Relaxed structures from a DFT study of atomic N adsorbed on Al/Co-terminated CoAl(110)

They can include metastable forms and reference structures, such as a clean host or a free molecule. Learned potentials proposed many of the starting structures, and made any amorphous part.

A slab (Al32Co32N), relaxed in rev-vdW-DF2 with the first 32 atoms held:
65
Lattice="9.8332 0 0 -3.2777 9.2708 0 0 0 20" pbc="T T F"
Al 0 0 6
Co 2.458 0 6
Al 4.917 0 6
Co 7.375 0 6
Co -0.819 2.318 6
Al 1.639 2.318 6
Co 4.097 2.318 6
Al 6.555 2.318 6
Al -1.639 4.635 6
Co 0.819 4.635 6
Al 3.278 4.635 6
Co 5.736 4.635 6
Co -2.458 6.953 6
Al 0 6.953 6
Co 2.458 6.953 6
Al 4.917 6.953 6
Co 0.819 1.159 8.007
Al 3.278 1.159 8.007
Co 5.736 1.159 8.007
Al 8.194 1.159 8.007
Al 0 3.477 8.007
Co 2.458 3.477 8.007
Al 4.917 3.477 8.007
Co 7.375 3.477 8.007
Co -0.819 5.794 8.007
Al 1.639 5.794 8.007
Co 4.097 5.794 8.007
Al 6.555 5.794 8.007
Al -1.639 8.112 8.007
Co 0.819 8.112 8.007
Al 3.278 8.112 8.007
Co 5.736 8.112 8.007
Al 0.027 0.039 9.979
Co 2.476 0 9.991
Co -0.825 2.335 9.991
Al 1.638 2.317 10.015
Co 4.102 2.3 9.991
Al 6.555 2.317 10.03
Co 0.8 4.635 9.991
Al 3.249 4.596 9.979
Co 5.703 4.642 10.027
Al 8.176 4.648 9.996
Co 2.476 6.925 10.027
Al -0.001 6.953 10.03
Co 7.356 6.981 10.026
Al 1.656 9.258 9.996
Co 4.13 9.264 10.026
Al 4.916 6.953 10.058
Co 5.738 1.099 11.934
Co 0.827 1.17 11.928
Co 2.45 3.466 11.927
Co 7.372 3.536 11.935
Co -0.878 5.776 11.934
Co 0.876 8.131 11.934
Co 3.938 5.572 12.014
Co 5.896 8.336 12.01
Al 3.271 1.163 12.142
Al 0.005 3.473 12.142
Al 6.538 5.806 12.132
Al 3.295 8.102 12.133
Al 8.173 1.254 12.155
Al 4.936 3.381 12.155
Al 1.54 5.781 12.155
Al -1.542 8.125 12.154
N 4.917 6.955 12.482

A slab (Al32Co32N), relaxed in rev-vdW-DF2 with the first 32 atoms held:
65
Lattice="9.8332 0 0 -3.2777 9.2708 0 0 0 20" pbc="T T F"
Al 0 0 6
Co 2.458 0 6
Al 4.917 0 6
Co 7.375 0 6
Co -0.819 2.318 6
Al 1.639 2.318 6
Co 4.097 2.318 6
Al 6.555 2.318 6
Al -1.639 4.635 6
Co 0.819 4.635 6
Al 3.278 4.635 6
Co 5.736 4.635 6
Co -2.458 6.953 6
Al 0 6.953 6
Co 2.458 6.953 6
Al 4.917 6.953 6
Co 0.819 1.159 8.007
Al 3.278 1.159 8.007
Co 5.736 1.159 8.007
Al 8.194 1.159 8.007
Al 0 3.477 8.007
Co 2.458 3.477 8.007
Al 4.917 3.477 8.007
Co 7.375 3.477 8.007
Co -0.819 5.794 8.007
Al 1.639 5.794 8.007
Co 4.097 5.794 8.007
Al 6.555 5.794 8.007
Al -1.639 8.112 8.007
Co 0.819 8.112 8.007
Al 3.278 8.112 8.007
Co 5.736 8.112 8.007
Co 2.425 0.007 10.026
Al 4.899 0.013 9.996
Co 7.356 -0.001 9.99
Co -0.802 2.289 10.026
Co 4.08 2.346 10.026
Al 6.555 2.318 10.029
Al -1.621 4.623 9.996
Co 0.852 4.628 10.026
Co 5.755 4.636 9.99
Al 3.306 4.675 9.979
Co -2.453 6.935 9.99
Al 0 6.953 10.029
Co 2.453 6.971 9.99
Al 4.916 6.953 10.013
Al 6.528 9.232 9.979
Al 1.639 2.318 10.059
Co 5.678 1.14 11.934
Co 7.433 3.495 11.934
Co -0.818 5.734 11.934
Co 4.106 5.808 11.926
Co 5.726 8.099 11.926
Co 0.818 8.173 11.934
Co 0.66 0.934 12.013
Co 2.618 3.702 12.013
Al 3.261 1.171 12.134
Al 0.017 3.464 12.134
Al 6.55 5.798 12.143
Al 3.283 8.108 12.143
Al 8.096 1.146 12.152
Al 5.015 3.49 12.152
Al 1.618 5.891 12.152
Al -1.618 8.015 12.152
N 1.639 2.318 12.482

A slab (Al32Co32N), relaxed in rev-vdW-DF2 with the first 32 atoms held:
65
Lattice="9.8332 0 0 -3.2777 9.2708 0 0 0 20" pbc="T T F"
Al 0 0 6
Co 2.458 0 6
Al 4.917 0 6
Co 7.375 0 6
Co -0.819 2.318 6
Al 1.639 2.318 6
Co 4.097 2.318 6
Al 6.555 2.318 6
Al -1.639 4.635 6
Co 0.819 4.635 6
Al 3.278 4.635 6
Co 5.736 4.635 6
Co -2.458 6.953 6
Al 0 6.953 6
Co 2.458 6.953 6
Al 4.917 6.953 6
Co 0.819 1.159 8.007
Al 3.278 1.159 8.007
Co 5.736 1.159 8.007
Al 8.194 1.159 8.007
Al 0 3.477 8.007
Co 2.458 3.477 8.007
Al 4.917 3.477 8.007
Co 7.375 3.477 8.007
Co -0.819 5.794 8.007
Al 1.639 5.794 8.007
Co 4.097 5.794 8.007
Al 6.555 5.794 8.007
Al -1.639 8.112 8.007
Co 0.819 8.112 8.007
Al 3.278 8.112 8.007
Co 5.736 8.112 8.007
Al 0.002 0.027 9.992
Co 2.458 0 9.992
Co 7.375 0 10.004
Al 1.614 2.307 9.993
Co 4.078 2.291 10.001
Al 6.527 2.305 10.028
Co 8.971 2.348 10.022
Co 0.819 4.635 10.004
Al 3.275 4.604 10.028
Co 5.736 4.635 10.026
Al -1.637 4.667 10.028
Co 2.501 6.923 10.023
Co -2.44 6.98 10.001
Al 0.024 6.964 9.993
Al 4.945 6.966 10.028
Al 1.636 9.245 9.992
Co 5.696 1.04 11.922
Co 0.769 1.193 11.932
Co 2.361 3.401 11.922
Co 7.243 3.571 11.94
Co 4.229 5.701 11.94
Co -0.722 5.869 11.922
Co 0.87 8.078 11.932
Co 5.776 8.231 11.922
Al 8.138 1.223 12.142
Al -0.077 3.506 12.142
Al 1.717 5.765 12.141
Al 3.333 8.048 12.142
Al 3.218 1.077 12.167
Al 4.708 3.177 12.226
Al 6.766 6.092 12.224
Al -1.579 8.194 12.168
N 5.736 4.636 12.548
